Relaxed crystal structures

Li2Si2O5 (Ccc2), relaxed in HSE06:
{"group": "Ccc2", "cell": {"a": 5.819, "b": 14.636, "c": 4.795}, "sites": [["Li", "8d", 0.1513, 0.0572, 0], ["Si", "8d", 0.1556, 0.3521, 0.5046], ["O", "4c", 0.25, 0.25, 0.5602], ["O", "8d", 0.0922, 0.3629, 0.171], ["O", "8d", 0.1688, 0.0716, 0.5983]]}

Cd2B2O5 (P-1), relaxed in HSE06:
{"group": "P-1", "cell": {"a": 3.476, "b": 6.402, "c": 9.945, "alpha": 105.83, "beta": 91.36, "gamma": 91.14}, "sites": [["Cd", "2i", 0.2278, 0.3487, 0.0935], ["Cd", "2i", 0.2479, 0.7785, 0.6259], ["B", "2i", 0.3288, 0.8742, 0.1797], ["B", "2i", 0.3263, 0.327, 0.6555], ["O", "2i", 0.2118, 0.08, 0.1969], ["O", "2i", 0.2596, 0.2886, 0.5164], ["O", "2i", 0.2699, 0.7048, 0.0636], ["O", "2i", 0.2741, 0.5247, 0.7473], ["O", "2i", 0.4645, 0.1535, 0.7024]]}

Mg2B2O5 (P-1), relaxed in HSE06:
{"group": "P-1", "cell": {"a": 3.123, "b": 6.16, "c": 9.212, "alpha": 104.61, "beta": 90.64, "gamma": 91.86}, "sites": [["Mg", "2i", 0.2324, 0.211, 0.3551], ["Mg", "2i", 0.2653, 0.6276, 0.8974], ["B", "2i", 0.1619, 0.1203, 0.8306], ["B", "2i", 0.1998, 0.6819, 0.3565], ["O", "2i", 0.0676, 0.8617, 0.2995], ["O", "2i", 0.2351, 0.3038, 0.9464], ["O", "2i", 0.242, 0.4775, 0.2584], ["O", "2i", 0.2676, 0.7248, 0.5048], ["O", "2i", 0.2732, 0.9067, 0.8191]]}

Li2Ge2O5 (Ccc2), relaxed in HSE06:
{"group": "Ccc2", "cell": {"a": 5.968, "b": 15.303, "c": 4.979}, "sites": [["Li", "8d", 0.1492, 0.0552, 0], ["Ge", "8d", 0.1599, 0.3543, 0.4932], ["O", "4c", 0.25, 0.25, 0.4083], ["O", "8d", 0.1101, 0.3661, 0.8427], ["O", "8d", 0.1605, 0.067, 0.3858]]}

La2Be2O5 (C2/c), relaxed in HSE06:
{"group": "C2/c", "cell": {"a": 7.536, "b": 7.326, "c": 7.406, "beta": 91.19}, "sites": [["La", "8f", 0.2369, 0.4632, 0.6938], ["Be", "8f", 0.0303, 0.2178, 0.9697], ["O", "4a", 0, 0, 0], ["O", "4c", 0.25, 0.25, 0], ["O", "4e", 0, 0.7482, 0.25], ["O", "8f", 0.0995, 0.3429, 0.4162]]}

Ac2Be2O5 (C2/c), relaxed in HSE06:
{"group": "C2/c", "cell": {"a": 7.642, "b": 7.513, "c": 7.634, "beta": 92.84}, "sites": [["Ac", "8f", 0.2372, 0.4658, 0.6973], ["Be", "8f", 0.0315, 0.2145, 0.9681], ["O", "4a", 0, 0, 0], ["O", "4c", 0.25, 0.25, 0], ["O", "4e", 0, 0.7575, 0.25], ["O", "8f", 0.0904, 0.339, 0.4215]]}

Li2Ti2O5 (Ccc2), relaxed in HSE06:
{"group": "Ccc2", "cell": {"a": 6.103, "b": 15.62, "c": 5.21}, "sites": [["Li", "8d", 0.1496, 0.0544, 0], ["Ti", "8d", 0.1585, 0.3583, 0.4965], ["O", "4c", 0.25, 0.25, 0.4323], ["O", "8d", 0.1115, 0.3768, 0.8416], ["O", "8d", 0.1554, 0.0674, 0.3818]]}

Na2Ti2O5 (C2/m), relaxed in HSE06:
{"group": "C2/m", "cell": {"a": 11.565, "b": 3.68, "c": 5.833, "beta": 97.95}, "sites": [["Na", "4i", 0.3827, 0, 0.6304], ["Ti", "4i", 0.1464, 0, 0.899], ["O", "2a", 0, 0, 0], ["O", "4i", 0.1342, 0, 0.6048], ["O", "4i", 0.3214, 0, 0.9977]]}

K2Ti2O5 (C2/m), relaxed in HSE06:
{"group": "C2/m", "cell": {"a": 11.364, "b": 3.774, "c": 6.663, "beta": 99.51}, "sites": [["K", "4i", 0.4016, 0, 0.648], ["Ti", "4i", 0.1475, 0, 0.9078], ["O", "2a", 0, 0, 0], ["O", "4i", 0.1264, 0, 0.6491], ["O", "4i", 0.3218, 0, 0.0134]]}

Pb2B2O5 (P1), relaxed in HSE06:
{"group": "P1", "cell": {"a": 7.04, "b": 7.299, "c": 7.878, "alpha": 76.75, "beta": 77.03, "gamma": 72.84}, "sites": [["Pb", "1a", 0, 0, 0], ["Pb", "1a", 0.009, 0.0776, 0.496], ["Pb", "1a", 0.1826, 0.5446, 0.3327], ["Pb", "1a", 0.5662, 0.9583, 0.8581], ["Pb", "1a", 0.6599, 0.4743, 0.6556], ["Pb", "1a", 0.7445, 0.4797, 0.1735], ["B", "1a", 0.037, 0.6346, 0.8024], ["B", "1a", 0.1823, 0.3061, 0.7035], ["B", "1a", 0.1943, 0.3409, 0.0099], ["B", "1a", 0.4888, 0.8613, 0.3949], ["B", "1a", 0.5178, 0.1607, 0.1631], ["B", "1a", 0.5239, 0.1555, 0.4863], ["O", "1a", 0.0278, 0.2554, 0.0998], ["O", "1a", 0.0415, 0.1855, 0.7325], ["O", "1a", 0.0696, 0.5162, 0.6792], ["O", "1a", 0.1068, 0.5558, 0.9605], ["O", "1a", 0.2962, 0.2608, 0.8476], ["O", "1a", 0.3186, 0.2845, 0.53], ["O", "1a", 0.3365, 0.3189, 0.1289], ["O", "1a", 0.4683, 0.97, 0.2297], ["O", "1a", 0.4849, 0.6714, 0.4331], ["O", "1a", 0.5141, 0.9506, 0.5227], ["O", "1a", 0.6025, 0.2114, 0.2985], ["O", "1a", 0.6567, 0.1706, 0.5989], ["O", "1a", 0.6674, 0.1424, 1.0019], ["O", "1a", 0.8961, 0.4261, 0.4082], ["O", "1a", 0.9314, 0.8238, 0.7713]]}
